Relaxed structures: Pnnm PtO2(010) on P42/mnm SnO2(110)

3 cells of PtO2(010) on 2 of SnO2(110), with [001] along [001]; the film is strained by +1.6% and −0.5% in the plane and −0.1% along its normal. The learned potential PET-MAD placed the film on the substrate, for up to three pairs of terminations. DFT then relaxed up to 6 Å on each side of the interface, with the rest of the substrate held and the rest of the film rigid, and the same atoms of each slab alone.

The interface (108 O, 30 Pt and 24 Sn atoms), relaxed in r2SCAN+rVV10:
162
Lattice="3.2048 0 0 0 13.4405 0 0 0 56" pbc="T T F"
O 3.204 0 6.756
O 3.204 6.721 6.756
O 1.602 2.111 7.929
O 1.602 4.6 7.926
Sn 1.602 6.716 7.921
O 1.602 8.831 7.929
O 1.602 11.32 7.926
Sn 1.602 13.437 7.921
Sn 3.204 3.356 8.192
Sn 3.204 10.076 8.192
O 0.001 6.716 9.369
O 0.001 13.437 9.369
O 3.204 3.359 10.185
O 3.204 10.08 10.185
Sn 0 6.718 11.415
Sn 0 13.438 11.415
O 1.603 1.313 11.462
Sn 1.602 3.358 11.505
O 1.602 5.403 11.463
O 1.603 8.033 11.462
Sn 1.602 10.078 11.505
O 1.602 12.123 11.463
O 0 3.36 12.761
O 0 10.08 12.761
O 0 0 13.509
O 0 6.72 13.509
Sn 1.602 0 14.815
O 1.602 2.054 14.815
Sn 0 3.36 14.815
O 1.602 4.666 14.815
Sn 1.602 6.72 14.815
O 1.602 8.774 14.815
Sn 0 10.08 14.815
O 1.602 11.386 14.815
O 0 0 16.121
O 0 6.72 16.121
O 0 3.36 16.869
O 0 10.08 16.869
Sn 0 0 18.175
O 1.602 1.306 18.175
Sn 1.602 3.36 18.175
O 1.602 5.414 18.175
Sn 0 6.72 18.175
O 1.602 8.026 18.175
Sn 1.602 10.08 18.175
O 1.602 12.134 18.175
O 0 3.36 19.482
O 0 10.08 19.482
O 0 0 20.23
O 0 6.72 20.23
O 1.589 4.665 21.53
Sn 1.601 6.718 21.535
O 1.601 8.769 21.54
Sn 0.001 10.079 21.515
O 1.604 11.371 21.505
Sn 1.613 13.432 21.532
O 1.591 2.058 21.558
Sn 3.192 3.364 21.558
O 3.203 6.714 22.842
O 0.021 13.356 22.808
O 3.118 3.459 23.637
O 3.184 10.111 23.562
O 1.677 1.341 24.575
Sn 1.556 10.132 24.85
Sn 0.088 0.074 24.859
Sn 1.449 3.345 24.942
O 1.593 5.4 24.91
Sn 0.009 6.71 24.892
O 1.616 8.035 24.883
O 1.666 12.217 24.944
O 3.124 10.315 26.106
O 2.862 3.105 26.353
O 0.645 0.645 26.869
O 0.118 6.317 26.937
O 1.239 8.625 27.532
Pt 2.366 1.609 27.741
Pt 2.684 9.916 28.01
Pt 1.739 6.649 28.13
O 1.011 11.196 28.413
O 0.707 2.324 28.77
O 2.098 4.67 28.899
O 2.331 13.408 28.938
O 0.189 6.838 29.326
O 2.22 9.397 29.797
Pt 0.576 3.921 29.993
Pt 0.761 12.74 29.999
Pt 0.534 8.397 30.477
O 2.187 3.211 31.052
O 2.333 12.182 31.13
O 0.646 0.938 31.258
O 0.621 5.388 31.406
O 2.161 7.681 31.399
O 0.659 10.053 31.483
Pt 2.234 1.623 32.34
Pt 2.234 6.061 32.449
Pt 2.26 10.664 32.456
O 0.643 2.295 33.448
O 0.643 6.775 33.448
O 0.643 11.255 33.448
O 2.244 0.057 33.651
O 2.244 4.537 33.651
O 2.244 9.017 33.651
Pt 0.641 3.858 34.678
Pt 0.641 8.338 34.678
Pt 0.641 12.819 34.678
O 2.245 3.179 35.707
O 2.245 7.659 35.707
O 2.245 12.139 35.707
O 0.644 0.941 35.909
O 0.644 5.421 35.909
O 0.644 9.901 35.909
Pt 2.246 1.616 36.94
Pt 2.246 6.097 36.94
Pt 2.246 10.577 36.94
O 0.643 2.295 37.97
O 0.643 6.775 37.97
O 0.643 11.255 37.97
O 2.244 0.057 38.173
O 2.244 4.537 38.173
O 2.244 9.017 38.173
Pt 0.641 3.858 39.201
Pt 0.641 8.338 39.201
Pt 0.641 12.819 39.201
O 2.245 3.179 40.229
O 2.245 7.659 40.229
O 2.245 12.139 40.229
O 0.644 0.941 40.431
O 0.644 5.421 40.431
O 0.644 9.901 40.431
Pt 2.246 1.616 41.462
Pt 2.246 6.097 41.462
Pt 2.246 10.577 41.462
O 0.643 2.295 42.492
O 0.643 6.775 42.492
O 0.643 11.255 42.492
O 2.244 0.057 42.696
O 2.244 4.537 42.696
O 2.244 9.017 42.696
Pt 0.641 3.858 43.723
Pt 0.641 8.338 43.723
Pt 0.641 12.819 43.723
O 2.244 3.197 44.762
O 2.244 7.677 44.762
O 2.244 12.157 44.762
O 0.642 0.978 44.896
O 0.642 5.459 44.896
O 0.642 9.939 44.896
Pt 2.244 1.605 45.959
Pt 2.244 6.085 45.959
Pt 2.244 10.565 45.959
O 2.241 0.007 47.101
O 0.643 2.195 47.098
O 2.241 4.487 47.101
O 0.643 6.675 47.098
O 2.241 8.967 47.101
O 0.643 11.155 47.098
Pt 0.638 3.888 48.163
Pt 0.638 8.368 48.163
Pt 0.638 12.848 48.163
O 2.244 3.421 49.23
O 2.244 7.901 49.23
O 2.244 12.381 49.23

The strained slab of Pnnm PtO2(010) alone (60 O and 30 Pt atoms), relaxed in r2SCAN+rVV10:
90
Lattice="3.2048 0 0 0 13.4405 0 0 0 35.84" pbc="T T F"
O 0.635 1.27 6.722
O 0.635 5.75 6.722
O 0.635 10.23 6.722
Pt 2.236 1.682 7.805
Pt 2.236 6.163 7.804
Pt 2.236 10.643 7.804
O 2.238 0.009 8.924
O 0.634 2.273 8.878
O 2.238 4.489 8.924
O 0.634 6.753 8.878
O 2.238 8.969 8.924
O 0.634 11.233 8.878
Pt 0.636 3.878 10.035
Pt 0.635 8.358 10.035
Pt 0.635 12.838 10.035
O 2.238 3.255 11.088
O 2.238 7.735 11.088
O 2.238 12.215 11.088
O 0.636 1.007 11.227
O 0.636 5.487 11.227
O 0.636 9.967 11.227
Pt 2.238 1.657 12.271
Pt 2.238 6.137 12.271
Pt 2.238 10.617 12.271
O 0.636 2.316 13.295
O 0.636 6.796 13.295
O 0.636 11.276 13.295
O 2.237 0.078 13.498
O 2.237 4.558 13.498
O 2.237 9.038 13.498
Pt 0.634 3.879 14.525
Pt 0.634 8.359 14.525
Pt 0.634 12.839 14.525
O 2.237 3.2 15.554
O 2.237 7.68 15.554
O 2.237 12.16 15.554
O 0.637 0.962 15.756
O 0.637 5.442 15.756
O 0.637 9.922 15.756
Pt 2.239 1.637 16.787
Pt 2.239 6.118 16.787
Pt 2.239 10.598 16.787
O 0.636 2.316 17.817
O 0.636 6.796 17.817
O 0.636 11.276 17.817
O 2.237 0.078 18.02
O 2.237 4.558 18.02
O 2.237 9.038 18.02
Pt 0.634 3.879 19.047
Pt 0.634 8.359 19.047
Pt 0.634 12.839 19.047
O 2.237 3.2 20.076
O 2.237 7.68 20.076
O 2.237 12.16 20.076
O 0.637 0.962 20.278
O 0.637 5.442 20.278
O 0.637 9.922 20.278
Pt 2.239 1.637 21.309
Pt 2.239 6.118 21.309
Pt 2.239 10.598 21.309
O 0.636 2.316 22.339
O 0.636 6.796 22.339
O 0.636 11.276 22.339
O 2.237 0.078 22.543
O 2.237 4.558 22.543
O 2.237 9.038 22.543
Pt 0.634 3.879 23.57
Pt 0.634 8.359 23.57
Pt 0.634 12.839 23.57
O 2.237 3.218 24.609
O 2.237 7.698 24.609
O 2.237 12.178 24.609
O 0.635 0.999 24.743
O 0.635 5.48 24.743
O 0.635 9.96 24.743
Pt 2.237 1.626 25.805
Pt 2.237 6.106 25.805
Pt 2.237 10.586 25.805
O 2.234 0.028 26.948
O 0.635 2.216 26.945
O 2.234 4.508 26.948
O 0.635 6.696 26.945
O 2.234 8.988 26.948
O 0.635 11.176 26.945
Pt 0.631 3.909 28.01
Pt 0.631 8.389 28.01
Pt 0.631 12.869 28.01
O 2.236 3.442 29.076
O 2.236 7.922 29.076
O 2.236 12.402 29.076
